Relaxed point defects in CuIn2Mg4AgAlLiS10 (C2)

Each is one defect in a periodic cell, named by the atoms that it adds and removes. Nearby atoms may have rearranged, and its site needn't be the most stable one. Unless it was free, the lattice is the bulk crystal's, which may come from another functional.

S in place of one Li atom (Ag4Al4Cu4In8Li3Mg16S41, charge +1), loosely relaxed in r2SCAN:
80
Lattice="11.2283 0 0.009 5.6037 0 11.4188 -2.8123 -13.7793 5.7049" pbc="T T T"
S 4.205 -1.366 1.356
S 9.88 -1.312 1.368
Mg 5.606 -2.72 2.826
In 2.985 -5.723 2.989
In 8.278 -5.448 2.989
Mg 11.112 -2.649 2.968
S 4.361 -9.654 4.117
S -1.272 -9.589 4.109
S 1.291 -6.978 4.224
S 6.853 -7.001 4.227
S 4.24 -4.118 4.324
S 6.951 -1.318 4.305
S 12.57 -1.285 4.343
S 9.797 -4.128 4.378
Mg 5.603 -11.055 5.687
Mg -0.01 -11.004 5.69
Ag 2.846 -8.393 5.698
Ag 8.431 -8.346 5.744
Li 5.618 -5.551 5.736
Li 11.212 -5.556 5.719
Mg 2.787 -2.692 5.7
Mg 8.404 -2.653 5.736
S -1.502 -12.405 7.023
S 4.091 -12.431 7.033
S 4.275 -1.31 7.04
S 7.034 -4.139 7.063
S 12.607 -4.137 7.062
S 9.906 -1.315 7.099
S 6.874 -9.665 7.224
S 1.274 -9.629 7.236
S 4.348 -6.989 7.176
S 9.987 -6.98 7.204
In -0.016 -13.703 8.542
In 5.598 -13.707 8.547
Mg 2.817 -10.99 8.548
Al 5.635 -8.29 8.523
In 2.787 -5.592 8.474
In 8.401 -5.608 8.524
Mg 5.625 -2.743 8.479
Mg 8.425 -10.995 8.556
Al 11.237 -8.292 8.553
Mg 11.216 -2.78 8.569
S 6.858 -6.965 9.828
S 4.352 -9.604 9.864
S 9.977 -9.629 9.863
S 12.504 -6.961 9.884
S 4.111 -4.046 9.868
S 1.499 -12.411 10.039
S 9.787 -4.172 10.018
S 6.914 -1.339 10.019
S 12.53 -1.325 10.039
S 7.102 -12.412 10.055
Ag 8.394 -8.276 11.302
Mg 8.385 -2.724 11.339
Cu 2.809 -13.77 11.389
Cu 8.415 -13.754 11.428
Mg 5.614 -11.02 11.398
Mg 11.262 -11.008 11.408
Ag 2.861 -8.262 11.391
Li 11.216 -5.565 11.385
Mg 14.019 -2.697 11.406
Cu 11.173 -0.027 11.417
S 5.317 -5.142 12.148
S 4.136 -12.425 12.747
S 9.768 -12.404 12.749
S 12.597 -4.135 12.792
S 6.928 -9.611 12.921
S 12.579 -9.582 12.933
S 9.986 -7.022 12.9
S 4.35 -6.872 13.071
S 7.03 -4.126 13.078
Mg 2.812 -11.033 14.247
Mg 8.424 -11.037 14.247
In 11.213 -13.767 14.261
In 5.606 -13.746 14.27
Al 5.737 -8.352 14.309
Al 11.254 -8.324 14.255
S 7.078 -12.407 15.767
S 12.705 -12.428 15.752
Cu 2.79 -13.774 17.107

S in place of one Li atom (Ag4Al4Cu4In8Li3Mg16S41, charge -1), loosely relaxed in r2SCAN:
80
Lattice="11.2283 0 0.009 5.6037 0 11.4188 -2.8123 -13.7793 5.7049" pbc="T T T"
S 4.327 -1.333 1.404
S 9.916 -1.238 1.474
In 8.473 -5.59 2.796
In 2.823 -5.547 2.87
Mg 5.659 -2.786 2.869
Mg 11.253 -2.749 2.888
In 2.845 0.001 2.888
S -1.262 -9.625 4.168
S 4.378 -9.637 4.16
S 1.274 -6.972 4.203
S 6.909 -6.959 4.176
S 9.78 -4.119 4.306
S 4.255 -4.152 4.354
S 6.956 -1.336 4.375
S 12.613 -1.343 4.391
Li 11.093 -5.614 5.63
Cu -2.779 -13.763 5.731
Cu 2.824 -13.756 5.735
Mg -0.001 -11.036 5.701
Mg 5.627 -11.034 5.724
Ag 2.757 -8.385 5.669
Ag 8.407 -8.322 5.711
Li 5.665 -5.552 5.731
Mg 2.856 -2.741 5.771
Mg 8.427 -2.717 5.767
Cu 11.26 -0.041 5.755
S 12.493 -4.205 6.952
S -1.444 -12.432 7.091
S 4.136 -12.399 7.097
S 4.4 -7.087 7.135
S 9.936 -1.359 7.141
S 4.343 -1.314 7.122
S 7.021 -4.134 7.164
S 1.246 -9.654 7.267
S 6.922 -9.673 7.271
S 9.937 -7.007 7.271
In 2.565 -5.917 8.24
In 5.604 -13.716 8.634
Mg 8.415 -11.072 8.591
Mg 2.805 -11 8.58
Al 11.147 -8.381 8.592
Al 5.659 -8.32 8.578
In 8.383 -5.604 8.633
Mg 11.303 -2.805 8.62
Mg 5.656 -2.787 8.714
S 3.471 -3.921 9.291
S 9.903 -9.69 9.924
S 4.347 -9.636 9.872
S 12.461 -7.113 9.908
S 6.818 -6.969 9.917
S 1.503 -12.414 10.085
S 7.11 -12.426 10.146
S 9.837 -4.163 10.05
S 7.024 -1.251 10.061
S 12.586 -1.305 10.123
S 4.955 -4.08 10.79
Cu 2.814 -13.767 11.449
Mg 5.626 -10.987 11.443
Ag 8.376 -8.266 11.399
Li 11.262 -5.574 11.41
Mg 8.434 -2.708 11.44
Mg 11.234 -11.046 11.451
Ag 2.9 -8.311 11.507
Mg 14.176 -2.722 11.481
S 4.155 -12.4 12.78
S 9.765 -12.442 12.805
S 12.663 -4.137 12.789
S 9.965 -6.972 12.945
S 4.436 -6.931 12.92
S 7.082 -4.084 12.89
S 6.904 -9.622 12.992
S 12.506 -9.624 12.971
In 11.25 -13.777 14.313
In 5.668 -13.715 14.277
Mg 2.811 -11.002 14.278
Mg 8.446 -10.999 14.271
Al 5.603 -8.273 14.267
Al 11.238 -8.277 14.278
S 7.138 -12.385 15.794
S 12.732 -12.413 15.8

S in place of one Ag atom (Ag3Al4Cu4In8Li4Mg16S41, charge +1), loosely relaxed in r2SCAN:
80
Lattice="11.2283 0 0.009 5.6037 0 11.4188 -2.8123 -13.7793 5.7049" pbc="T T T"
S 4.353 -1.3 1.369
S 9.916 -1.349 1.36
In 2.809 -5.565 2.839
In 8.418 -5.606 2.82
Mg 5.625 -2.789 2.85
In 8.438 -0.004 2.826
Mg 11.223 -2.782 2.864
S -1.284 -9.573 4.147
S 4.349 -9.609 4.139
S 6.814 -6.97 4.108
S 1.267 -6.986 4.154
S 9.8 -4.182 4.312
S 4.196 -4.144 4.319
S 6.958 -1.336 4.308
S 12.559 -1.321 4.311
Mg -0.021 -11.006 5.619
Mg 5.681 -10.99 5.605
Cu 2.871 -13.732 5.706
Ag 2.805 -8.303 5.682
Li 5.624 -5.572 5.68
Li 11.179 -5.635 5.653
Mg 2.762 -2.728 5.691
Mg 8.431 -2.704 5.688
Cu 5.62 -0.027 5.695
S 8.115 -7.919 6.422
S -1.453 -12.44 7.014
S 4.234 -12.351 7.02
S 12.553 -4.184 7.072
S 6.998 -4.117 7.086
S 4.248 -1.335 7.051
S 9.893 -1.321 7.061
S 1.279 -9.651 7.217
S 4.337 -6.953 7.224
S 6.991 -9.464 7.388
S 9.803 -7.058 7.459
In 0.032 -13.766 8.54
Mg 2.826 -11.029 8.517
In 2.778 -5.533 8.531
Mg 5.585 -2.721 8.54
Mg 11.234 -2.717 8.547
Mg 8.543 -11.122 8.608
Al 11.292 -8.447 8.644
Al 5.537 -8.148 8.682
In 8.286 -5.389 8.723
S 4.342 -9.631 9.848
S 9.967 -9.692 9.931
S 12.453 -6.971 9.858
S 1.519 -12.432 10.031
S 7.087 -12.417 10.03
S 6.844 -6.908 10.011
S 4.187 -4.131 9.99
S 6.957 -1.334 10.015
S 12.58 -1.312 10.035
S 9.851 -4.083 10.059
Cu 8.417 -13.774 11.391
Mg 11.269 -11.101 11.446
Mg 5.614 -11.036 11.412
Ag 2.789 -8.309 11.39
Ag 8.408 -8.348 11.409
Li 11.22 -5.563 11.422
Mg 14.025 -2.71 11.412
Mg 8.435 -2.645 11.444
Cu 5.619 -0.024 11.401
Li 5.56 -5.482 11.471
S 4.118 -12.43 12.739
S 9.733 -12.437 12.767
S 12.633 -4.154 12.789
S 7.035 -4.107 12.801
S 6.891 -9.647 12.938
S 12.497 -9.634 12.931
S 4.351 -6.979 12.894
S 9.928 -6.968 12.881
In 5.614 -13.734 14.249
Mg 2.855 -10.959 14.244
Al 5.598 -8.325 14.244
Al 11.198 -8.293 14.196
In 11.241 -13.732 14.268
Mg 8.415 -11.017 14.261
S 12.763 -12.406 15.75
S 7.106 -12.425 15.766

S in place of one Cu atom (Ag4Al4Cu3In8Li4Mg16S41, charge +1), relaxed in r2SCAN:
80
Lattice="11.2283 0 0.009 5.6037 0 11.4188 -2.8123 -13.7793 5.7049" pbc="T T T"
S 4.327 -1.372 1.351
S 9.856 -1.263 1.603
In 2.814 -5.596 2.831
In 8.456 -5.59 2.837
Mg 5.648 -2.823 2.828
Mg 11.364 -2.845 2.928
In 2.98 -0.119 2.97
S -1.295 -9.638 4.137
S 4.305 -9.569 4.153
S 1.254 -6.956 4.186
S 6.895 -6.963 4.165
S 4.216 -4.163 4.288
S 9.837 -4.133 4.293
S 6.898 -1.372 4.37
S 12.599 -1.343 4.381
Mg -0.004 -11.04 5.626
Mg 5.564 -10.975 5.697
Ag 2.744 -8.33 5.737
Ag 8.418 -8.311 5.694
Li 5.611 -5.589 5.68
Li 11.228 -5.556 5.711
Mg 2.837 -2.772 5.722
Mg 8.437 -2.734 5.709
Cu 5.607 0 5.736
Cu 11.224 -0.013 5.7
S 8.005 -13.333 6.355
S 4.092 -12.409 7.05
S 7.031 -4.188 7.047
S 12.639 -4.159 7.103
S 4.278 -1.351 7.065
S 9.934 -1.364 7.053
S 1.196 -9.669 7.235
S 6.869 -9.607 7.234
S 4.327 -6.975 7.2
S 9.96 -6.968 7.199
S -1.433 -12.386 7.308
Mg 2.784 -10.962 8.54
Al 5.603 -8.263 8.542
In 8.427 -5.572 8.548
Mg 5.678 -2.774 8.512
In 8.446 -0.015 8.518
In 13.964 -0.004 8.453
Al 11.206 -8.268 8.551
In 2.821 -5.566 8.559
Mg 11.231 -2.793 8.562
In 5.438 -13.609 8.736
Mg 8.32 -10.9 8.672
S 4.346 -9.624 9.843
S 9.941 -9.576 9.891
S 6.872 -6.963 9.882
S 12.508 -6.983 9.88
S 7.03 -1.388 9.942
S 9.858 -4.187 10.022
S 4.253 -4.128 9.997
S 12.565 -1.322 10.027
S 1.517 -12.397 10.083
S 7.07 -12.399 10.129
Mg 8.44 -2.731 11.347
Mg 14.074 -2.695 11.331
Mg 11.207 -10.994 11.406
Ag 2.815 -8.324 11.39
Ag 8.402 -8.269 11.436
Li 5.619 -5.564 11.404
Li 11.289 -5.555 11.409
Cu 11.22 -0.007 11.403
Mg 5.592 -10.963 11.455
S 4.143 -12.427 12.746
S 9.696 -12.394 12.716
S 7.038 -4.142 12.776
S 12.729 -4.098 12.783
S 12.482 -9.598 12.931
S 4.36 -6.984 12.91
S 9.988 -6.94 12.91
S 6.893 -9.602 12.976
Mg 2.808 -10.979 14.178
Mg 8.416 -10.992 14.274
Al 5.607 -8.283 14.274
Al 11.217 -8.274 14.258
S 12.531 -12.301 15.587
S 7.094 -12.44 15.752

S in place of one Mg atom (Ag4Al4Cu4In8Li4Mg15S41, charge +2), loosely relaxed in r2SCAN:
80
Lattice="11.2283 0 0.009 5.6037 0 11.4188 -2.8123 -13.7793 5.7049" pbc="T T T"
S 4.271 -1.309 1.372
S 9.9 -1.302 1.366
In 8.252 -0.103 2.738
Mg 5.56 -2.829 2.813
In 2.771 -5.551 2.876
In 8.416 -5.569 2.866
Mg 11.218 -2.765 2.861
S -1.273 -9.636 4.117
S 4.374 -9.606 4.205
S 6.901 -6.975 4.228
S 1.25 -6.94 4.229
S 4.182 -4.13 4.329
S 9.827 -4.137 4.316
S 6.906 -1.405 4.316
S 12.543 -1.291 4.331
Cu 5.573 -0.029 5.617
Cu 8.414 -13.751 5.703
Mg -0.079 -11.014 5.731
Mg 5.682 -11.016 5.682
Ag 8.401 -8.387 5.736
Ag 2.79 -8.295 5.706
Li 5.606 -5.554 5.701
Li 11.212 -5.536 5.745
Mg 8.409 -2.773 5.71
Mg 2.803 -2.686 5.705
Cu 11.271 -0.046 5.789
S 4.116 -12.373 7.033
S 9.665 -12.401 7.136
S 6.999 -4.144 7.109
S 12.655 -4.125 7.104
S 9.921 -1.404 7.095
S 4.294 -1.281 7.076
S 1.225 -9.61 7.22
S 4.343 -6.971 7.211
S 9.923 -6.971 7.213
S 6.858 -9.658 7.33
Mg 2.781 -10.933 8.529
Al 11.2 -8.27 8.538
In 2.828 -5.557 8.543
In 0 -13.726 8.553
Al 5.595 -8.247 8.581
In 8.401 -5.571 8.573
Mg 5.607 -2.761 8.551
Mg 11.263 -2.822 8.607
Mg 8.399 -10.949 8.653
In 8.583 -0.08 8.658
S 9.944 -9.583 9.902
S 4.204 -9.481 9.868
S 6.874 -6.966 9.924
S 12.459 -6.933 9.863
S 1.481 -12.372 10.048
S 4.212 -4.127 10.017
S 9.797 -4.138 10.043
S 6.933 -1.287 10.026
S 12.563 -1.305 10.042
S 6.962 -12.603 10.237
S 5.618 -11.409 11.374
Mg 11.213 -10.984 11.424
Ag 2.722 -8.195 11.395
Li 5.6 -5.551 11.423
Li 11.21 -5.551 11.423
Mg 8.395 -2.71 11.423
Mg 14.029 -2.722 11.406
Ag 8.471 -8.233 11.465
S 4.275 -12.554 12.524
S 9.714 -12.375 12.783
S 6.996 -4.123 12.811
S 12.633 -4.144 12.8
S 12.477 -9.574 12.947
S 4.331 -6.956 12.934
S 6.983 -9.474 13.017
S 9.968 -6.928 12.985
Mg 2.812 -10.915 14.183
In 11.211 -13.722 14.269
Mg 8.423 -10.924 14.307
Al 11.222 -8.26 14.313
Al 5.61 -8.236 14.286
S 12.778 -12.391 15.691
S 7.086 -12.372 15.794
Cu 8.403 -13.764 17.12

S in place of one Mg atom (Ag4Al4Cu4In8Li4Mg15S41, charge -2), loosely relaxed in r2SCAN:
80
Lattice="11.2283 0 0.009 5.6037 0 11.4188 -2.8123 -13.7793 5.7049" pbc="T T T"
S 4.282 -1.272 1.35
S 9.873 -1.31 1.335
In 2.814 -5.465 2.738
In 8.476 -5.375 2.801
Mg 5.589 -2.72 2.823
In 8.451 -0.035 2.822
In 2.751 -0.019 2.89
S 9.864 -3.331 3.461
S 4.375 -9.621 4.142
S 1.382 -6.994 4.124
S 6.876 -6.913 4.095
S -1.259 -9.584 4.161
S 4.231 -4.129 4.296
S 6.89 -1.289 4.333
S 12.564 -1.327 4.329
S 9.641 -4.841 5.071
Ag 8.373 -8.227 5.65
Mg 2.815 -2.65 5.635
Mg 8.461 -2.745 5.563
Cu 8.392 -13.773 5.727
Mg -0.001 -11.015 5.698
Mg 5.625 -11.018 5.706
Ag 2.847 -8.332 5.713
Li 5.645 -5.527 5.675
Li 11.557 -5.801 5.905
S -1.48 -12.393 7.044
S 4.138 -12.392 7.048
S 9.887 -1.318 7.012
S 12.735 -4.125 7.121
S 6.933 -4.034 7.116
S 4.266 -1.294 7.099
S 1.28 -9.618 7.248
S 6.905 -9.603 7.234
S 4.367 -6.949 7.218
S 9.958 -7.039 7.3
Mg 2.819 -11.006 8.547
Al 5.633 -8.27 8.543
In 8.394 -5.488 8.481
Mg 11.234 -2.741 8.475
Mg 8.414 -11.019 8.555
Al 11.239 -8.321 8.615
In 2.865 -5.535 8.602
Mg 5.574 -2.702 8.619
S 4.344 -9.596 9.85
S 9.944 -9.648 9.897
S 12.522 -6.974 9.904
S 6.887 -6.935 9.853
S 9.833 -4.102 9.936
S 1.477 -12.38 10.037
S 7.081 -12.411 10.049
S 6.967 -1.287 10.043
S 12.53 -1.306 9.998
S 4.206 -4.116 10.088
Li 11.163 -5.568 11.347
Cu 8.487 -13.772 11.368
Cu 2.763 -13.741 11.412
Mg 5.601 -11.024 11.385
Mg 11.235 -11.032 11.426
Ag 8.381 -8.294 11.394
Li 5.684 -5.519 11.448
Mg 8.434 -2.715 11.416
Ag 2.842 -8.29 11.451
Mg 13.985 -2.659 11.45
S 7.074 -4.133 12.721
S 12.496 -4.125 12.718
S 4.121 -12.398 12.759
S 9.717 -12.376 12.775
S 6.846 -9.61 12.938
S 9.96 -6.986 12.888
S 4.357 -6.912 12.943
S 12.512 -9.627 12.958
In 5.621 -13.769 14.228
Al 11.229 -8.258 14.237
In 11.202 -13.713 14.266
Mg 2.822 -10.982 14.27
Mg 8.4 -10.955 14.259
Al 5.613 -8.238 14.266
S 7.084 -12.389 15.737
S 12.712 -12.392 15.76
Cu 8.419 -13.738 17.103

S in place of one Mg atom (Ag4Al4Cu4In8Li4Mg15S41, charge -4), loosely relaxed in r2SCAN:
80
Lattice="11.2283 0 0.009 5.6037 0 11.4188 -2.8123 -13.7793 5.7049" pbc="T T T"
Cu 11.125 -0.094 0.064
S 4.447 -1.362 1.171
S 9.876 -1.52 1.299
In 8.355 -0.182 2.58
In 2.977 -0.038 2.678
In 2.785 -5.533 2.817
Mg 5.554 -2.818 2.795
In 8.34 -5.387 2.92
S 1.608 -1.801 3.707
S 6.852 -7.03 4.125
S -1.352 -9.56 4.213
S 4.353 -9.649 4.181
S 6.87 -1.366 4.219
S 1.21 -6.842 4.272
S 4.297 -4.261 4.327
S 9.705 -4.122 4.414
S 12.784 -0.571 5.5
Ag 2.757 -8.315 5.631
Mg 5.693 -11.091 5.665
Mg -0.073 -11.002 5.727
Li 5.616 -5.708 5.722
Li 11.144 -5.443 5.729
Mg 8.243 -2.756 5.681
Mg 2.952 -2.646 5.686
Ag 8.319 -8.284 5.775
S -1.46 -12.483 7.045
S 4.084 -12.396 6.953
S 6.973 -4.279 7.143
S 12.7 -4.135 7.052
S 4.576 -1.489 7.066
S 1.332 -9.679 7.242
S 10.008 -7.02 7.226
S 9.641 -1.42 7.169
S 6.886 -9.677 7.301
S 4.33 -7.078 7.265
In 2.791 -5.591 8.528
Mg 11.283 -2.694 8.469
Mg 8.424 -11.137 8.589
Mg 2.906 -11.035 8.615
Al 5.623 -8.357 8.625
Al 11.256 -8.372 8.552
In 8.456 -5.624 8.559
Mg 5.654 -2.858 8.65
S 6.915 -12.608 9.781
S 10.019 -9.731 9.814
S 12.656 -1.262 9.817
S 6.903 -7.01 9.914
S 12.521 -7.046 9.887
S 9.91 -4.178 9.933
S 1.501 -12.458 10.015
S 4.458 -9.71 9.989
S 4.171 -4.237 10.038
S 6.946 -1.394 10.122
Mg 13.968 -2.665 11.293
Cu 2.865 -13.76 11.406
Ag 8.466 -8.45 11.379
Li 11.209 -5.639 11.391
Mg 8.488 -2.802 11.385
Mg 10.925 -11.485 11.531
Mg 6.072 -11.105 11.539
Ag 2.802 -8.44 11.464
Li 5.62 -5.583 11.49
Cu 7.88 -13.662 11.633
S 8.595 -11.595 12.267
S 4.206 -12.341 12.722
S 7.105 -4.198 12.723
S 12.551 -4.142 12.716
S 12.368 -9.761 12.881
S 9.933 -7.025 12.926
S 4.155 -6.861 12.976
S 6.665 -9.253 13.077
In 11.28 -13.46 13.824
Mg 2.787 -10.987 14.228
Al 11.205 -8.362 14.212
In 5.476 -13.739 14.327
Mg 8.135 -10.714 14.372
Al 5.409 -8.058 14.395
S 7 -12.374 15.777
S 12.859 -12.38 15.819
Cu 8.524 -13.77 16.894

S in place of one Mg atom (Ag4Al4Cu4In8Li4Mg15S41, charge +1, atomic moments summing to 0.7 μB), relaxed in r2SCAN:
80
Lattice="11.2283 0 0.009 5.6037 0 11.4188 -2.8123 -13.7793 5.7049" pbc="T T T"
S 4.263 -1.301 1.368
S 9.901 -1.319 1.356
In 8.263 -0.099 2.731
Mg 5.558 -2.812 2.805
In 2.781 -5.577 2.88
In 8.413 -5.554 2.864
Mg 11.224 -2.767 2.855
S -1.276 -9.631 4.126
S 4.375 -9.614 4.19
S 6.898 -6.965 4.218
S 1.245 -6.916 4.262
S 4.182 -4.122 4.316
S 9.816 -4.115 4.319
S 6.899 -1.403 4.305
S 12.555 -1.303 4.328
Cu 5.556 -0.054 5.641
Cu 2.803 -13.76 5.709
Cu 8.414 -13.743 5.708
Mg -0.084 -11.012 5.735
Mg 5.684 -11.013 5.677
Ag 8.407 -8.374 5.727
Ag 2.798 -8.315 5.712
Li 5.629 -5.514 5.678
Li 11.2 -5.512 5.747
Mg 2.799 -2.695 5.706
Mg 8.413 -2.733 5.713
Cu 11.283 -0.055 5.787
S 4.125 -12.373 7.03
S 9.655 -12.396 7.148
S 7.013 -4.117 7.106
S 12.647 -4.121 7.109
S 9.933 -1.405 7.116
S 4.273 -1.303 7.092
S 1.223 -9.616 7.23
S 9.93 -6.961 7.211
S 4.36 -6.915 7.156
S 6.865 -9.642 7.306
Mg 2.813 -10.915 8.543
Al 11.198 -8.268 8.546
Al 5.582 -8.219 8.538
In 2.819 -5.576 8.533
In 0.003 -13.714 8.559
In 8.413 -5.554 8.567
Mg 5.605 -2.764 8.564
Mg 11.27 -2.812 8.618
Mg 8.368 -10.946 8.661
In 8.576 -0.085 8.683
S 4.225 -9.433 9.805
S 9.936 -9.59 9.901
S 6.874 -6.941 9.889
S 12.455 -6.932 9.868
S 4.204 -4.141 10.012
S 1.495 -12.375 10.052
S 9.804 -4.13 10.05
S 6.933 -1.309 10.052
S 12.568 -1.3 10.054
S 6.953 -12.656 10.214
S 5.571 -11.527 11.357
Mg 11.217 -10.986 11.421
Ag 2.76 -8.206 11.413
Ag 8.424 -8.243 11.447
Li 5.602 -5.559 11.417
Li 11.211 -5.555 11.421
Mg 8.395 -2.719 11.437
Mg 14.032 -2.727 11.401
S 4.264 -12.644 12.606
S 9.711 -12.372 12.783
S 7.003 -4.139 12.819
S 12.625 -4.135 12.794
S 12.494 -9.592 12.947
S 6.949 -9.465 13.038
S 4.336 -6.933 12.955
S 9.972 -6.938 12.972
Mg 2.846 -10.939 14.17
In 11.203 -13.713 14.272
Mg 8.391 -10.913 14.294
Al 11.23 -8.267 14.299
Al 5.622 -8.223 14.304
S 12.781 -12.393 15.69
S 7.085 -12.372 15.81

S in place of one Mg atom (Ag4Al4Cu4In8Li4Mg15S41, charge -1, atomic moments summing to 0.7 μB), loosely relaxed in r2SCAN:
80
Lattice="11.2283 0 0.009 5.6037 0 11.4188 -2.8123 -13.7793 5.7049" pbc="T T T"
S 9.939 -1.246 1.347
S 4.297 -1.327 1.358
In 8.294 -5.767 2.717
In 2.78 -5.479 2.736
In 2.784 -0.005 2.843
Mg 5.613 -2.753 2.858
S 10.34 -2.986 3.79
S -1.259 -9.602 4.137
S 1.311 -6.971 4.12
S 4.302 -9.66 4.166
S 6.801 -7.059 4.19
S 4.208 -4.142 4.294
S 6.932 -1.298 4.315
S 12.579 -1.233 4.382
S 9.464 -4.691 4.641
Mg 2.793 -2.676 5.643
Mg 8.517 -2.613 5.624
Cu 8.412 -13.732 5.693
Mg 0.005 -10.994 5.703
Mg 5.605 -11.031 5.708
Ag 2.812 -8.279 5.7
Ag 8.426 -8.317 5.71
Li 5.646 -5.496 5.697
Li 11.36 -5.703 5.775
S -1.471 -12.379 7.044
S 4.124 -12.405 7.051
S 12.641 -4.125 7.079
S 7.026 -4.028 7.101
S 4.268 -1.318 7.076
S 9.927 -1.265 7.105
S 1.277 -9.593 7.245
S 6.884 -9.627 7.243
S 4.363 -6.935 7.204
S 9.945 -6.981 7.255
In 5.648 -13.773 8.525
Mg 2.806 -11.003 8.536
Al 5.619 -8.268 8.535
In 2.817 -5.532 8.547
In 8.405 -5.492 8.533
Mg 8.416 -11.01 8.564
Al 11.222 -8.285 8.578
Mg 5.603 -2.722 8.576
Mg 11.25 -2.73 8.55
S 4.339 -9.608 9.835
S 9.947 -9.619 9.875
S 6.885 -6.948 9.853
S 12.492 -6.944 9.887
S 1.487 -12.403 10.031
S 4.206 -4.128 10.02
S 9.845 -4.109 9.992
S 6.95 -1.305 10.046
S 7.088 -12.4 10.066
S 12.586 -1.329 10.052
Cu 2.779 -13.761 11.404
Cu 8.484 -13.699 11.428
Mg 5.592 -11.019 11.388
Mg 11.231 -11.033 11.393
Ag 2.76 -8.347 11.37
Ag 8.402 -8.276 11.401
Li 5.662 -5.519 11.406
Li 11.206 -5.542 11.395
Mg 8.406 -2.732 11.429
Cu 11.242 -0.001 11.416
Mg 14.099 -2.667 11.467
S 7.026 -4.142 12.727
S 4.119 -12.412 12.757
S 9.755 -12.369 12.801
S 12.642 -4.135 12.8
S 6.878 -9.63 12.929
S 4.357 -7.007 12.855
S 9.97 -6.976 12.915
S 12.482 -9.638 12.957
Mg 2.812 -10.991 14.25
Al 5.624 -8.279 14.239
In 5.602 -13.741 14.278
In 11.224 -13.742 14.271
Mg 8.374 -11.011 14.271
Al 11.152 -8.34 14.254
S 7.083 -12.412 15.788
S 12.709 -12.387 15.757

S in place of one Al atom (Ag4Al3Cu4In8Li4Mg16S41, charge +1), loosely relaxed in r2SCAN:
80
Lattice="11.2283 0 0.009 5.6037 0 11.4188 -2.8123 -13.7793 5.7049" pbc="T T T"
S 4.268 -1.325 1.378
S 9.89 -1.32 1.392
In 2.851 -5.534 2.831
In 8.382 -5.531 2.838
Mg 5.608 -2.734 2.864
Mg 11.221 -2.749 2.865
S -1.326 -9.615 4.24
S 4.357 -9.621 4.172
S 1.356 -7.07 4.232
S 6.881 -6.966 4.185
S 9.831 -4.174 4.305
S 4.203 -4.135 4.331
S 6.949 -1.322 4.345
S 12.554 -1.319 4.335
Cu 2.789 -13.774 5.71
Mg 5.618 -11.036 5.718
Li 11.204 -5.571 5.72
Li 5.628 -5.543 5.702
Mg 2.797 -2.683 5.71
Mg 8.429 -2.713 5.695
Cu 11.219 -0.007 5.714
Mg 0.018 -11.05 5.75
Ag 2.907 -8.359 5.809
Ag 8.374 -8.303 5.757
S -1.504 -12.422 7.053
S 4.115 -12.415 7.058
S 7.013 -4.123 7.089
S 12.62 -4.14 7.08
S 4.276 -1.31 7.08
S 9.89 -1.334 7.084
S 9.939 -6.957 7.229
S 4.367 -6.922 7.243
S 1.264 -9.609 7.263
S 6.871 -9.628 7.271
In -0.005 -13.736 8.565
In 5.599 -13.738 8.572
Mg 2.801 -11.007 8.567
Mg 8.413 -11.013 8.568
Al 5.611 -8.269 8.569
Al 11.205 -8.269 8.563
In 2.795 -5.526 8.561
In 8.41 -5.527 8.56
Mg 11.223 -2.757 8.564
Mg 5.602 -2.745 8.553
S 4.33 -9.601 9.868
S 9.95 -9.627 9.867
S 6.878 -6.951 9.897
S 12.451 -6.924 9.882
S 4.19 -4.113 10.028
S 9.806 -4.124 10.035
S 6.935 -1.333 10.045
S 12.542 -1.313 10.041
S 1.485 -12.415 10.069
S 7.093 -12.406 10.081
Ag 2.696 -8.32 11.334
Cu 2.811 -13.766 11.423
Mg 5.579 -11.022 11.394
Mg 11.216 -11.032 11.416
Ag 8.445 -8.283 11.367
Li 5.611 -5.533 11.378
Li 11.202 -5.534 11.419
Mg 8.397 -2.708 11.431
Mg 14.015 -2.678 11.424
Cu 5.599 -0.013 11.418
S 4.134 -12.398 12.778
S 9.72 -12.413 12.765
S 4.222 -6.953 12.807
S 6.993 -4.166 12.825
S 12.597 -4.112 12.799
S 6.947 -9.58 12.938
S 9.96 -6.974 12.935
S 12.482 -9.626 12.962
Mg 2.774 -11.019 14.248
In 5.6 -13.767 14.268
In 11.216 -13.743 14.273
Mg 8.451 -11.032 14.313
S 5.626 -8.283 14.275
Al 11.227 -8.288 14.275
S 7.074 -12.407 15.769
S 12.711 -12.415 15.783
